Relaxed point defects in Zn3TeS2 (Cc)

Each is one defect in a periodic cell, named by the atoms that it adds and removes. Nearby atoms may have rearranged, and its site needn't be the most stable one. Unless it was free, the lattice is the bulk crystal's, which may come from another functional.

One interstitial Na atom (NaS16Te8Zn24, charge -1), loosely relaxed in r2SCAN:
49
Lattice="-5.7241 5.9734 6.4965 -5.7241 -5.9734 6.4965 8.0595 5.9734 6.4905" pbc="T T T"
Zn -1.097 -0.936 3.173
Zn -0.843 2.698 3.235
S -2.003 0.944 4.066
S 1.329 2.91 4.178
Zn -1.964 4.915 6.239
Zn -5.508 3.264 6.288
Zn -5.68 -5.021 6.462
Zn -2.064 -2.778 6.483
S -3.278 3.037 6.514
Zn 1.387 3.06 6.545
Zn -5.48 -1.186 6.713
Zn 4.822 4.787 6.706
S 7.07 4.991 7.286
S -3.302 -1.037 7.447
Te 0.141 0.945 7.354
S 3.619 2.895 7.376
S 0.122 4.869 7.457
Zn -2.53 1.225 7.712
Na -2.267 4.098 8.765
Zn 3.756 2.791 9.74
Zn 0.193 8.762 9.711
Zn -3.481 -1.118 9.792
Zn 0.38 1.166 9.921
Zn -6.588 1.308 9.854
Zn 0.218 4.993 9.893
Zn -2.772 1.745 9.986
Zn -3.263 6.966 9.994
Zn 3.885 7.238 9.967
Te -7.773 -0.981 10.244
S 2.407 9.019 10.431
Te -0.963 -1.036 10.622
S 2.587 0.947 10.6
S -7.848 3.085 10.599
Te -4.386 4.682 10.56
Te 2.652 4.983 10.619
S -0.969 6.905 10.61
S -0.732 3.036 10.802
S -4.622 0.692 10.905
Zn -1.067 6.952 12.989
Zn -0.789 3.15 13.114
Zn -4.334 4.75 13.13
Zn -4.654 0.899 13.197
Te -8.932 0.994 13.833
S -2.096 4.988 13.793
Te 1.442 7.091 13.756
Te -2.117 1.024 13.875
S -5.606 2.913 13.871
S 1.425 2.883 13.856
Zn -2.253 4.957 16.148

One interstitial Na atom (NaS16Te8Zn24, atomic moments summing to 0.5 μB), loosely relaxed in r2SCAN:
49
Lattice="-5.7241 5.9734 6.4965 -5.7241 -5.9734 6.4965 8.0595 5.9734 6.4905" pbc="T T T"
Zn -1.138 -1.01 3.233
Zn -0.836 2.743 3.249
S -2.076 0.966 4.111
S 1.318 3.028 4.161
Zn -5.486 3.175 6.413
Zn -2.006 4.765 6.387
Zn -2.279 0.967 6.489
Zn 1.413 3.101 6.538
Zn -5.455 -1.231 6.744
Zn 4.84 4.742 6.717
S -3.296 2.95 7.193
S -3.231 -1.014 7.39
Te 0.189 0.967 7.372
S 3.622 2.865 7.375
S 0.169 4.911 7.425
Na -2.128 4.671 9.039
Zn -2.895 2.061 9.613
Zn 3.742 2.731 9.73
Zn 0.208 8.731 9.746
Zn -3.403 -1.006 9.761
Zn -6.658 1.204 9.889
Zn 0.354 4.995 9.893
Zn 3.786 7.227 9.905
Zn 0.275 1.17 9.963
Zn -3.334 7.074 10.024
Te -7.857 -1.065 10.401
Te -0.942 -1.063 10.633
S 2.512 0.94 10.606
S -7.867 3.025 10.622
Te -4.439 4.748 10.626
Te 2.729 4.949 10.648
S -0.984 6.872 10.595
S 2.432 8.998 10.553
S -4.552 0.819 10.728
S -0.762 3.092 10.742
Zn 2.344 0.92 12.966
Zn -7.761 3.132 13.001
Zn -1.104 6.906 12.969
Zn -4.607 0.916 13.06
Zn -0.801 3.152 13.066
Zn -4.332 4.722 13.193
Te -8.97 0.975 13.849
Te -2.095 1.004 13.834
S -2.103 4.957 13.839
Te 1.385 6.993 13.795
S -5.581 2.869 13.891
S 1.405 2.861 13.879
S 1.347 10.928 13.851
Zn -2.313 4.95 16.185

One interstitial Na atom (NaS32Te16Zn48, charge +1), relaxed in r2SCAN:
97
Lattice="4.5564 0 -12.9901 -13.7836 0 0.006 -6.8918 11.9468 0.003" pbc="T T T"
Zn -2.332 0.975 -12.986
Zn -5.545 3.158 -12.97
Zn 1.348 3.16 -12.971
Zn -5.795 6.943 -12.98
Zn -2.106 9.131 -12.968
Zn -8.974 4.715 -12.792
Zn -2.12 4.763 -12.782
Zn -12.445 10.739 -12.761
Zn -5.563 10.741 -12.762
Te -6.769 1.024 -12.105
Te 0.127 1.03 -12.103
S -10.229 2.885 -12.094
S -3.344 2.899 -12.098
S -6.771 4.982 -12.099
S 0.106 4.976 -12.109
Te -10.259 6.924 -12.14
Te -3.329 6.997 -12.107
S -13.681 8.878 -12.094
S -6.809 8.877 -12.076
S -10.202 10.939 -12.083
S -3.334 10.949 -12.101
Na -9.029 9.02 -10.518
Zn -0.08 5.003 -9.761
Zn -10.095 2.771 -9.735
Zn -3.23 2.87 -9.735
Zn -6.926 5.022 -9.743
Zn -13.562 8.803 -9.731
Zn -3.437 11.001 -9.749
Zn -6.496 8.815 -9.609
Zn -10.427 11.15 -9.624
Zn -6.719 1.236 -9.531
Zn 0.239 1.267 -9.531
Zn -10.283 6.948 -9.462
Zn -3.204 7.162 -9.531
Te -4.467 4.978 -8.851
S -7.942 6.993 -8.874
S -0.987 6.974 -8.858
S -11.33 9.038 -8.868
Te -14.769 10.933 -8.856
S 2.447 0.982 -8.847
S -4.5 1.095 -8.81
S -7.927 3.098 -8.842
S -1.047 3.081 -8.84
Te -11.429 4.812 -8.814
S -4.369 9.056 -8.803
Te -7.854 11.001 -8.784
Zn -11.498 0.978 -6.471
Zn -7.821 3.172 -6.463
Zn -0.929 3.17 -6.461
Zn -14.953 6.943 -6.491
Zn -8.075 6.957 -6.489
Zn -11.248 9.137 -6.469
Zn -4.623 1.001 -6.441
Zn -4.364 9.141 -6.421
Zn -4.382 4.783 -6.267
Zn -14.717 10.755 -6.277
Zn -11.272 4.75 -6.227
Zn -7.824 10.756 -6.198
Te -9.035 1.033 -5.607
Te -2.154 1.04 -5.594
S -12.514 2.894 -5.581
S -5.623 2.929 -5.585
S -9.048 4.994 -5.604
S -2.155 4.992 -5.605
Te -12.48 6.994 -5.645
Te -5.612 7.003 -5.616
S -15.942 8.882 -5.609
S -9.061 8.885 -5.586
S -12.483 10.96 -5.624
S -5.59 10.967 -5.582
Zn -15.897 8.777 -3.253
Zn -12.629 11.012 -3.27
Zn -12.404 2.796 -3.213
Zn -5.515 2.82 -3.215
Zn -9.205 4.995 -3.237
Zn -2.318 4.995 -3.241
Zn -8.963 8.783 -3.212
Zn -5.753 10.971 -3.221
Zn -12.388 7.136 -3.072
Zn -8.969 1.209 -3.025
Zn -2.08 1.208 -3.012
Zn -5.544 7.181 -3.032
S -13.648 9.029 -2.488
S -6.741 0.993 -2.354
S 0.148 0.982 -2.355
Te -13.631 4.938 -2.377
Te -6.745 4.947 -2.368
S -10.186 6.959 -2.35
S -3.315 6.956 -2.37
Te -17.068 10.921 -2.354
Te -10.186 10.921 -2.354
S -10.205 3.067 -2.348
S -3.313 3.07 -2.343
S -6.762 9.043 -2.344
Zn -13.606 9.084 -0.211
Zn -13.791 0.954 0.004
Zn -17.291 6.94 -0.013
